Relaxed surfaces of Rb2Cu5Te5 (Cmcm)

Miller indices refer to the conventional cell with roughly a = 4.1 Å, b = 17.1 Å, c = 18.7 Å. A slab's termination, or an adsorbate's site, needn't be the most stable one. Unless it was free, the lattice is the bulk crystal's, which may come from another functional.

A (010) slab (20 Cu, 8 Rb and 20 Te atoms), relaxed in r2SCAN:
48
Lattice="4.1372 0 0 0 18.9316 0 0 0 33.053" pbc="T T F"
Rb 0 2.146 8.495
Rb 0 7.32 8.495
Te 2.069 4.733 9.688
Te 2.069 0.305 10.543
Te 2.069 9.161 10.543
Cu 0 4.733 11.214
Te 2.069 12.66 11.448
Te 2.069 15.738 11.448
Cu 2.069 2.683 11.659
Cu 2.069 6.782 11.659
Cu 0 0.793 12.027
Cu 0 8.673 12.027
Cu 2.069 10.464 12.86
Cu 2.069 17.933 12.86
Cu 0 12.276 13.08
Cu 0 16.122 13.08
Te 0 3.137 13.222
Te 0 6.328 13.222
Cu 2.069 14.199 13.513
Te 0 9.93 14.32
Te 0 18.467 14.32
Te 0 14.199 15.022
Rb 2.069 2.245 16.228
Rb 2.069 7.221 16.228
Rb 2.069 11.711 16.825
Rb 2.069 16.686 16.825
Te 0 4.733 18.031
Te 0 0.464 18.733
Te 0 9.002 18.733
Cu 2.069 4.733 19.54
Te 0 12.603 19.831
Te 0 15.794 19.831
Cu 0 2.81 19.973
Cu 0 6.656 19.973
Cu 2.069 0.999 20.193
Cu 2.069 8.467 20.193
Cu 0 10.259 21.026
Cu 0 18.139 21.026
Cu 2.069 12.149 21.394
Cu 2.069 16.248 21.394
Te 2.069 3.194 21.605
Te 2.069 6.272 21.605
Cu 0 14.199 21.839
Te 2.069 9.771 22.51
Te 2.069 18.627 22.51
Te 2.069 14.199 23.365
Rb 0 11.612 24.558
Rb 0 16.786 24.558

A (010) slab with H added as an adsorbate (40 Cu, 1 H, 16 Rb and 40 Te atoms), relaxed in r2SCAN with the first 48 atoms held:
97
Lattice="8.2743 0 0 0 18.9316 0 0 0 33.053" pbc="T T F"
Rb 0 2.146 7.245
Rb 4.137 2.146 7.245
Rb 0 7.32 7.245
Rb 4.137 7.32 7.245
Te 2.069 4.733 8.438
Te 6.206 4.733 8.438
Te 2.069 0.305 9.293
Te 6.206 0.305 9.293
Te 2.069 9.161 9.293
Te 6.206 9.161 9.293
Cu 0 4.733 9.964
Cu 4.137 4.733 9.964
Te 2.069 12.66 10.198
Te 6.206 12.66 10.198
Te 2.069 15.738 10.198
Te 6.206 15.738 10.198
Cu 2.069 2.683 10.409
Cu 6.206 2.683 10.409
Cu 2.069 6.782 10.409
Cu 6.206 6.782 10.409
Cu 0 0.793 10.777
Cu 4.137 0.793 10.777
Cu 0 8.673 10.777
Cu 4.137 8.673 10.777
Cu 2.069 10.464 11.61
Cu 6.206 10.464 11.61
Cu 2.069 17.933 11.61
Cu 6.206 17.933 11.61
Cu 0 12.276 11.83
Cu 4.137 12.276 11.83
Cu 0 16.122 11.83
Cu 4.137 16.122 11.83
Te 0 3.137 11.972
Te 4.137 3.137 11.972
Te 0 6.328 11.972
Te 4.137 6.328 11.972
Cu 2.069 14.199 12.263
Cu 6.206 14.199 12.263
Te 0 9.93 13.07
Te 4.137 9.93 13.07
Te 0 18.467 13.07
Te 4.137 18.467 13.07
Te 0 14.199 13.772
Te 4.137 14.199 13.772
Rb 2.069 2.245 14.978
Rb 6.206 2.245 14.978
Rb 2.069 7.221 14.978
Rb 6.206 7.221 14.978
Rb 2.069 11.709 15.579
Rb 6.209 11.707 15.581
Rb 2.061 16.675 15.588
Rb 6.212 16.669 15.583
Te 4.136 4.771 16.72
Te 8.252 4.744 16.827
Te 4.129 0.384 17.428
Te 8.249 0.458 17.521
Te 0.016 8.99 17.497
Te 4.141 9.012 17.484
Cu 2.107 4.843 18.28
Cu 6.132 4.841 18.297
Cu 0.483 2.798 18.503
Cu 4.174 2.775 18.485
Te 0.003 12.591 18.589
Te 4.137 12.588 18.593
Te 0.007 15.786 18.616
Te 4.142 15.763 18.608
Cu 4.147 6.658 18.718
Cu 0.015 6.635 18.756
Cu 6.21 8.48 18.942
Cu 2.112 0.869 18.972
Cu 6.126 0.854 18.977
Cu 2.085 8.454 18.957
Cu 4.135 10.247 19.79
Cu 0.002 10.257 19.788
Cu 4.122 18.138 19.781
Cu 8.258 18.142 19.81
H 7.857 3.114 20.036
Cu 6.21 12.126 20.148
Cu 2.069 12.135 20.157
Cu 2.082 16.216 20.177
Cu 6.209 16.214 20.176
Te 2.316 3.186 20.314
Te 6.113 3.168 20.334
Te 2.103 6.275 20.392
Te 6.206 6.312 20.379
Cu 4.127 14.171 20.613
Cu 8.269 14.176 20.606
Te 6.207 9.742 21.27
Te 2.067 9.756 21.273
Te 2.064 18.598 21.299
Te 6.183 18.597 21.303
Te 2.062 14.163 22.139
Te 6.201 14.16 22.134
Rb 4.137 11.572 23.327
Rb 8.27 11.572 23.327
Rb 4.127 16.739 23.342
Rb 8.266 16.749 23.326

A (010) slab with H added as an adsorbate (40 Cu, 1 H, 16 Rb and 40 Te atoms), relaxed in r2SCAN with the first 48 atoms held:
97
Lattice="8.2743 0 0 0 18.9316 0 0 0 33.053" pbc="T T F"
Rb 0 2.146 7.245
Rb 4.137 2.146 7.245
Rb 0 7.32 7.245
Rb 4.137 7.32 7.245
Te 2.069 4.733 8.438
Te 6.206 4.733 8.438
Te 2.069 0.305 9.293
Te 6.206 0.305 9.293
Te 2.069 9.161 9.293
Te 6.206 9.161 9.293
Cu 0 4.733 9.964
Cu 4.137 4.733 9.964
Te 2.069 12.66 10.198
Te 6.206 12.66 10.198
Te 2.069 15.738 10.198
Te 6.206 15.738 10.198
Cu 2.069 2.683 10.409
Cu 6.206 2.683 10.409
Cu 2.069 6.782 10.409
Cu 6.206 6.782 10.409
Cu 0 0.793 10.777
Cu 4.137 0.793 10.777
Cu 0 8.673 10.777
Cu 4.137 8.673 10.777
Cu 2.069 10.464 11.61
Cu 6.206 10.464 11.61
Cu 2.069 17.933 11.61
Cu 6.206 17.933 11.61
Cu 0 12.276 11.83
Cu 4.137 12.276 11.83
Cu 0 16.122 11.83
Cu 4.137 16.122 11.83
Te 0 3.137 11.972
Te 4.137 3.137 11.972
Te 0 6.328 11.972
Te 4.137 6.328 11.972
Cu 2.069 14.199 12.263
Cu 6.206 14.199 12.263
Te 0 9.93 13.07
Te 4.137 9.93 13.07
Te 0 18.467 13.07
Te 4.137 18.467 13.07
Te 0 14.199 13.772
Te 4.137 14.199 13.772
Rb 2.069 2.245 14.978
Rb 6.206 2.245 14.978
Rb 2.069 7.221 14.978
Rb 6.206 7.221 14.978
Rb 2.068 11.711 15.57
Rb 6.206 11.711 15.57
Rb 2.067 16.677 15.575
Rb 6.207 16.677 15.575
Te 0 4.738 16.818
Te 4.137 4.756 16.781
Te 4.137 0.422 17.468
Te 0 0.451 17.499
Te 0 9.004 17.48
Te 4.137 9.011 17.476
Cu 2.085 4.772 18.322
Cu 6.189 4.772 18.322
Cu 4.137 2.789 18.566
Te 0 12.586 18.565
Te 4.137 12.585 18.567
Te 0 15.78 18.578
Te 4.137 15.777 18.578
Cu 0 2.801 18.672
Cu 0 6.656 18.738
Cu 4.137 6.663 18.729
Cu 2.07 8.479 18.937
Cu 6.205 8.479 18.937
Cu 2.086 0.959 18.962
Cu 6.188 0.959 18.962
Cu 0 10.265 19.778
Cu 4.137 10.262 19.78
Cu 0 18.113 19.786
Cu 4.137 18.117 19.777
Cu 2.068 12.137 20.133
Cu 6.207 12.137 20.133
Cu 2.069 16.221 20.143
Cu 6.206 16.221 20.143
H 0 3.153 20.267
Te 2.139 3.172 20.359
Te 6.135 3.172 20.359
Te 2.073 6.318 20.373
Te 6.202 6.318 20.373
Cu 0 14.175 20.577
Cu 4.137 14.175 20.579
Te 2.068 9.755 21.261
Te 6.206 9.755 21.261
Te 2.07 18.599 21.271
Te 6.204 18.599 21.271
Te 2.068 14.171 22.106
Te 6.206 14.171 22.106
Rb 0 11.59 23.31
Rb 4.137 11.59 23.309
Rb 0 16.753 23.308
Rb 4.137 16.751 23.311

A (010) slab with H added as an adsorbate (40 Cu, 1 H, 16 Rb and 40 Te atoms), relaxed in r2SCAN with the first 48 atoms held:
97
Lattice="8.2743 0 0 0 18.9316 0 0 0 33.053" pbc="T T F"
Rb 0 2.146 7.245
Rb 4.137 2.146 7.245
Rb 0 7.32 7.245
Rb 4.137 7.32 7.245
Te 2.069 4.733 8.438
Te 6.206 4.733 8.438
Te 2.069 0.305 9.293
Te 6.206 0.305 9.293
Te 2.069 9.161 9.293
Te 6.206 9.161 9.293
Cu 0 4.733 9.964
Cu 4.137 4.733 9.964
Te 2.069 12.66 10.198
Te 6.206 12.66 10.198
Te 2.069 15.738 10.198
Te 6.206 15.738 10.198
Cu 2.069 2.683 10.409
Cu 6.206 2.683 10.409
Cu 2.069 6.782 10.409
Cu 6.206 6.782 10.409
Cu 0 0.793 10.777
Cu 4.137 0.793 10.777
Cu 0 8.673 10.777
Cu 4.137 8.673 10.777
Cu 2.069 10.464 11.61
Cu 6.206 10.464 11.61
Cu 2.069 17.933 11.61
Cu 6.206 17.933 11.61
Cu 0 12.276 11.83
Cu 4.137 12.276 11.83
Cu 0 16.122 11.83
Cu 4.137 16.122 11.83
Te 0 3.137 11.972
Te 4.137 3.137 11.972
Te 0 6.328 11.972
Te 4.137 6.328 11.972
Cu 2.069 14.199 12.263
Cu 6.206 14.199 12.263
Te 0 9.93 13.07
Te 4.137 9.93 13.07
Te 0 18.467 13.07
Te 4.137 18.467 13.07
Te 0 14.199 13.772
Te 4.137 14.199 13.772
Rb 2.069 2.245 14.978
Rb 6.206 2.245 14.978
Rb 2.069 7.221 14.978
Rb 6.206 7.221 14.978
Rb 2.069 11.711 15.574
Rb 6.206 11.711 15.565
Rb 2.068 16.67 15.6
Rb 6.205 16.659 15.597
Te 4.152 4.725 16.838
Te 8.259 4.727 16.834
Te 4.167 0.412 17.492
Te 8.241 0.409 17.489
Te 4.148 8.978 17.525
Te 8.263 8.98 17.525
Cu 2.068 5.645 17.979
Cu 6.208 4.777 18.384
Cu 4.397 2.763 18.628
Cu 8.026 2.762 18.628
Te 4.144 12.524 18.597
Te 8.268 12.524 18.598
Te 4.139 15.719 18.618
Te 8.273 15.719 18.618
Cu 4.207 6.651 18.83
Cu 8.203 6.652 18.827
Cu 2.065 0.605 18.946
Cu 2.068 8.278 18.912
Cu 6.206 0.886 19.029
Cu 6.206 8.417 18.996
Cu 4.145 10.21 19.826
Cu 8.265 10.209 19.826
Cu 4.148 18.082 19.807
Cu 8.26 18.083 19.807
Te 2.071 3.211 19.87
Cu 2.069 12.04 20.141
Cu 6.205 12.096 20.19
Cu 2.069 16.191 20.171
Cu 6.206 16.175 20.175
Te 6.211 3.146 20.44
Te 2.068 6.193 20.491
Te 6.207 6.252 20.486
Cu 4.145 14.114 20.611
Cu 8.26 14.114 20.612
Te 2.068 9.627 21.257
Te 6.205 9.716 21.315
Te 6.204 18.541 21.325
Te 2.067 18.56 21.324
H 2.06 2.87 21.515
Te 2.066 14.089 22.126
Te 6.203 14.098 22.152
Rb 0.023 11.509 23.336
Rb 4.112 11.509 23.336
Rb 0.004 16.669 23.332
Rb 4.129 16.669 23.332

A (010) slab (40 Cu, 16 Rb and 40 Te atoms), relaxed in r2SCAN with the first 48 atoms held:
96
Lattice="8.2743 0 0 0 18.9316 0 0 0 33.053" pbc="T T F"
Rb 0 2.146 7.245
Rb 4.137 2.146 7.245
Rb 0 7.32 7.245
Rb 4.137 7.32 7.245
Te 2.069 4.733 8.438
Te 6.206 4.733 8.438
Te 2.069 0.305 9.293
Te 6.206 0.305 9.293
Te 2.069 9.161 9.293
Te 6.206 9.161 9.293
Cu 0 4.733 9.964
Cu 4.137 4.733 9.964
Te 2.069 12.66 10.198
Te 6.206 12.66 10.198
Te 2.069 15.738 10.198
Te 6.206 15.738 10.198
Cu 2.069 2.683 10.409
Cu 6.206 2.683 10.409
Cu 2.069 6.782 10.409
Cu 6.206 6.782 10.409
Cu 0 0.793 10.777
Cu 4.137 0.793 10.777
Cu 0 8.673 10.777
Cu 4.137 8.673 10.777
Cu 2.069 10.464 11.61
Cu 6.206 10.464 11.61
Cu 2.069 17.933 11.61
Cu 6.206 17.933 11.61
Cu 0 12.276 11.83
Cu 4.137 12.276 11.83
Cu 0 16.122 11.83
Cu 4.137 16.122 11.83
Te 0 3.137 11.972
Te 4.137 3.137 11.972
Te 0 6.328 11.972
Te 4.137 6.328 11.972
Cu 2.069 14.199 12.263
Cu 6.206 14.199 12.263
Te 0 9.93 13.07
Te 4.137 9.93 13.07
Te 0 18.467 13.07
Te 4.137 18.467 13.07
Te 0 14.199 13.772
Te 4.137 14.199 13.772
Rb 2.069 2.245 14.978
Rb 6.206 2.245 14.978
Rb 2.069 7.221 14.978
Rb 6.206 7.221 14.978
Rb 2.069 11.71 15.59
Rb 6.207 11.711 15.585
Rb 2.069 16.685 15.582
Rb 6.207 16.685 15.583
Te 4.137 4.734 16.79
Te 8.273 4.733 16.791
Te 0 0.479 17.487
Te 4.137 0.479 17.487
Te 0 8.996 17.487
Te 4.138 8.997 17.487
Cu 2.068 4.741 18.299
Cu 6.205 4.731 18.301
Te 0.002 12.614 18.592
Te 4.14 12.614 18.591
Te 0.003 15.81 18.593
Te 4.138 15.81 18.592
Cu 4.134 2.823 18.733
Cu 8.267 2.821 18.734
Cu 0 6.65 18.734
Cu 4.137 6.651 18.734
Cu 2.069 1.002 18.952
Cu 6.206 1.001 18.952
Cu 2.069 8.465 18.951
Cu 6.206 8.465 18.952
Cu 0.001 10.255 19.774
Cu 4.138 10.256 19.774
Cu 0 18.165 19.781
Cu 4.137 18.164 19.781
Cu 2.071 12.15 20.146
Cu 6.208 12.152 20.148
Cu 2.072 16.254 20.16
Cu 6.209 16.256 20.156
Te 2.065 3.202 20.37
Te 6.201 3.198 20.376
Te 2.068 6.271 20.374
Te 6.205 6.268 20.371
Cu 4.136 14.214 20.596
Cu 8.272 14.215 20.596
Te 2.069 9.773 21.263
Te 6.207 9.774 21.264
Te 2.068 18.639 21.27
Te 6.206 18.641 21.27
Te 2.068 14.212 22.122
Te 6.205 14.214 22.123
Rb 0.001 11.617 23.31
Rb 4.137 11.617 23.31
Rb 0 16.8 23.322
Rb 4.137 16.799 23.322
